Relaxed structures: P42/mnm CoGa3(001) on F-43m CdSe(100)

1 cell of CoGa3(001) on 2 of CdSe(100), with [010] along [001]; the film is strained by −0.8% and −0.8% in the plane and +1.1% along its normal. The learned potential PET-MAD placed the film on the substrate, for up to three pairs of terminations. DFT then relaxed up to 6 Å on each side of the interface, with the rest of the substrate held and the rest of the film rigid, and the same atoms of each slab alone.

The interface (16 Cd, 8 Co, 24 Ga and 16 Se atoms), relaxed in r2SCAN+rVV10:
64
Lattice="4.3211 4.3211 0 -4.3211 4.3211 0 0 0 50.4" pbc="T T F"
Se 2.143 4.314 6.955
Cd 2.156 2.676 8.84
Cd 2.163 5.965 8.829
Se -0.008 2.163 10.292
Se -0.001 6.483 10.286
Cd -4.298 4.322 11.833
Cd -0.021 4.327 11.835
Se -2.16 4.321 13.354
Se 2.16 4.321 13.354
Cd -2.161 2.161 14.881
Cd 2.161 2.161 14.881
Se 0 2.161 16.409
Se 0 6.482 16.409
Cd 0 0 17.937
Cd 0 4.321 17.937
Se -2.16 4.321 19.465
Se 2.16 4.321 19.465
Cd -2.161 2.161 20.992
Cd 2.161 2.161 20.992
Se 0 2.161 22.52
Se 0 6.482 22.52
Cd 0 0 24.048
Cd 0 4.321 24.048
Se -2.16 4.321 25.575
Se 2.16 4.321 25.575
Cd -2.148 2.193 27.1
Cd -2.148 6.449 27.101
Se 0.011 2.188 28.634
Se 0.011 6.457 28.635
Cd 3.648 4.323 30.047
Cd 0.631 4.322 30.233
Se -2.615 4.327 31.679
Ga -1.151 2.128 32.034
Ga -1.152 6.524 32.035
Co 2.302 4.326 32.399
Co -0.419 4.326 32.554
Ga 0.957 5.76 33.748
Ga 0.958 2.894 33.75
Ga 4.158 4.326 33.802
Ga -1.873 4.326 34.281
Ga -1.228 2.038 35.355
Ga -1.228 6.613 35.359
Co 0.972 1.346 35.615
Co 0.972 7.306 35.614
Ga -2.03 4.325 37.145
Ga 3.893 4.327 37.06
Ga 0.97 5.672 37.25
Ga 0.968 2.978 37.252
Ga -1.189 2.165 38.79
Co -0.367 4.328 38.789
Co 2.312 4.324 38.792
Ga -1.185 6.488 38.789
Ga 0.975 2.992 40.341
Ga 0.972 5.66 40.337
Ga -2.009 4.325 40.468
Ga 3.947 4.323 40.472
Co 0.973 1.327 42.014
Co 0.969 7.321 42.016
Ga -1.187 2.17 42.058
Ga -1.183 6.466 42.081
Ga 3.759 4.328 43.44
Ga 0.962 3.13 43.459
Ga -1.833 4.313 43.47
Ga 0.996 5.51 43.453

The strained slab of P42/mnm CoGa3(001) alone (8 Co and 24 Ga atoms), relaxed in r2SCAN+rVV10:
32
Lattice="4.3211 4.3211 0 -4.3211 4.3211 0 0 0 25.6" pbc="T T F"
Ga -1.209 2.167 7.104
Ga -1.215 6.487 7.103
Co -0.307 4.327 7.518
Co 2.207 4.328 7.519
Ga 0.95 2.884 8.841
Ga 0.949 5.777 8.834
Ga 3.963 4.326 8.95
Ga -2.061 4.327 8.951
Ga -1.211 2.163 10.481
Ga -1.209 6.486 10.484
Co 0.951 1.338 10.602
Co 0.95 7.316 10.601
Ga -2.017 4.326 12.114
Ga 3.917 4.328 12.112
Ga 0.951 2.982 12.263
Ga 0.953 5.669 12.261
Ga -1.209 2.167 13.802
Co -0.387 4.329 13.801
Co 2.292 4.326 13.805
Ga -1.205 6.49 13.801
Ga 0.951 5.661 15.35
Ga 0.954 2.994 15.353
Ga -2.03 4.326 15.48
Ga 3.926 4.324 15.485
Co 0.953 1.328 17.026
Co 0.949 7.322 17.028
Ga -1.207 2.171 17.07
Ga -1.203 6.468 17.093
Ga 0.941 3.131 18.472
Ga -1.853 4.314 18.483
Ga 3.739 4.329 18.453
Ga 0.976 5.511 18.465

The interface (16 Cd, 8 Co, 24 Ga and 16 Se atoms), relaxed in r2SCAN+rVV10:
64
Lattice="4.3211 4.3211 0 -4.3211 4.3211 0 0 0 50.4" pbc="T T F"
Cd 4.313 4.314 7.198
Se -1.885 4.318 7.315
Se 1.869 4.32 7.316
Cd 2.156 2.158 8.872
Cd 2.156 6.48 8.875
Se -0.004 2.148 10.423
Se -0.006 6.495 10.423
Cd 0 0 11.94
Cd 0 4.321 11.94
Se -2.16 4.321 13.467
Se 2.16 4.321 13.467
Cd -2.161 2.161 14.995
Cd 2.161 2.161 14.995
Se 0 2.161 16.523
Se 0 6.482 16.523
Cd 0 0 18.051
Cd 0 4.321 18.051
Se -2.16 4.321 19.578
Se 2.16 4.321 19.578
Cd -2.161 2.161 21.106
Cd 2.161 2.161 21.106
Se 0 2.161 22.634
Se 0 6.482 22.634
Cd 0 0 24.161
Cd 0 4.321 24.161
Se -2.145 4.323 25.644
Se 2.143 4.323 25.718
Cd -2.115 2.215 27.203
Cd -2.115 6.431 27.203
Se 0.025 1.947 28.731
Se 0.026 6.702 28.732
Cd 0.544 4.325 30.171
Ga 3.757 4.326 30.335
Ga -1.976 4.324 30.825
Ga 1.391 2.221 32.073
Ga 1.385 6.433 32.075
Co 2.261 4.328 32.207
Co -3.657 4.328 32.349
Ga -0.738 1.401 33.675
Ga -0.739 7.259 33.681
Ga 0.639 4.328 33.905
Ga -2.056 4.328 33.982
Ga 1.452 2.174 35.429
Co -0.707 2.972 35.445
Ga 1.456 6.477 35.428
Co -0.707 5.687 35.455
Ga -2.032 4.332 37.015
Ga 0.599 4.326 37.021
Ga -0.707 1.32 37.098
Ga -0.711 7.332 37.103
Co 2.27 4.332 38.638
Ga 1.426 2.17 38.734
Co -3.692 4.329 38.651
Ga 1.455 6.496 38.716
Ga -0.714 7.272 40.17
Ga -0.749 1.291 40.257
Ga -2.087 4.343 40.407
Ga 0.687 4.346 40.39
Co -0.704 3.021 41.755
Co -0.716 5.737 41.903
Ga 1.194 1.727 42.188
Ga 1.484 6.602 42.23
Ga 3.082 3.491 42.911
Ga 0.636 4.262 43.226

The strained slab of P42/mnm CoGa3(001) alone (8 Co and 24 Ga atoms), relaxed in r2SCAN+rVV10:
32
Lattice="4.3211 4.3211 0 -4.3211 4.3211 0 0 0 25.6" pbc="T T F"
Ga -0.792 7.355 6.663
Ga -1.541 4.885 6.973
Ga 1.044 2.427 7.636
Ga 1.565 6.463 7.637
Co -3.599 4.341 7.959
Co 2.301 4.341 8.129
Ga -0.673 1.416 9.416
Ga -0.675 7.272 9.48
Ga 0.562 4.352 9.6
Ga -2.089 4.33 9.718
Ga 1.473 2.202 11.111
Ga 1.477 6.455 11.101
Co -0.693 2.978 11.21
Co -0.695 5.675 11.234
Ga -0.687 1.32 12.843
Ga -2.012 4.332 12.76
Ga 0.619 4.326 12.766
Ga -0.691 7.332 12.847
Co -3.672 4.329 14.396
Co 2.29 4.331 14.383
Ga 1.447 2.17 14.478
Ga 1.476 6.496 14.461
Ga -0.694 7.272 15.914
Ga -0.728 1.29 16.002
Ga 0.707 4.346 16.135
Ga -2.067 4.343 16.151
Co -0.684 3.021 17.5
Co -0.696 5.737 17.648
Ga 1.214 1.727 17.933
Ga 1.504 6.602 17.975
Ga 3.103 3.491 18.655
Ga 0.656 4.262 18.971

The interface (16 Cd, 8 Co, 24 Ga and 16 Se atoms), relaxed in r2SCAN+rVV10:
64
Lattice="4.3211 4.3211 0 -4.3211 4.3211 0 0 0 48" pbc="T T F"
Cd 4.313 4.314 6.648
Se -1.885 4.318 6.766
Se 1.869 4.32 6.766
Cd 2.156 2.158 8.322
Cd 2.156 6.48 8.326
Se -0.004 2.148 9.873
Se -0.006 6.495 9.873
Cd 0 0 11.39
Cd 0 4.321 11.39
Se -2.16 4.321 12.918
Se 2.16 4.321 12.918
Cd -2.161 2.161 14.445
Cd 2.161 2.161 14.445
Se 0 2.161 15.973
Se 0 6.482 15.973
Cd 0 0 17.501
Cd 0 4.321 17.501
Se -2.16 4.321 19.029
Se 2.16 4.321 19.029
Cd -2.161 2.161 20.556
Cd 2.161 2.161 20.556
Se 0 2.161 22.084
Se 0 6.482 22.084
Cd 0 0 23.612
Cd 0 4.321 23.612
Se -2.131 4.34 25.142
Se 2.132 4.341 25.142
Cd -2.075 2.183 26.671
Cd 2.083 2.183 26.67
Se 0.004 7.072 28.101
Se 0.005 1.656 28.239
Cd 0.023 4.763 29.071
Co 0.017 8.564 30.163
Co 0.016 2.644 30.344
Ga -2.17 3.399 30.281
Ga 2.205 3.394 30.283
Ga -2.91 5.584 31.711
Ga 2.94 5.584 31.708
Ga 0.018 6.952 31.926
Ga 0.017 4.251 32.029
Ga -2.175 3.472 33.508
Ga 2.212 3.473 33.507
Co -1.334 5.621 33.489
Co 1.368 5.62 33.489
Ga 0.018 4.277 35.028
Ga -1.295 1.31 35.135
Ga -2.993 5.633 35.132
Ga 0.017 6.927 35.061
Co 0.016 2.642 36.707
Ga -2.141 3.466 36.703
Ga 2.178 3.462 36.704
Co 0.019 8.605 36.703
Ga -2.97 5.623 38.252
Ga 3.005 5.626 38.255
Ga 0.014 4.277 38.387
Ga 0.016 6.963 38.382
Co -1.308 5.62 39.931
Co 1.339 5.624 39.928
Ga -2.163 3.468 39.996
Ga 2.183 3.464 39.972
Ga -1.179 1.292 41.374
Ga 1.201 1.326 41.368
Ga 0.019 4.089 41.355
Ga 0.005 7.139 41.385
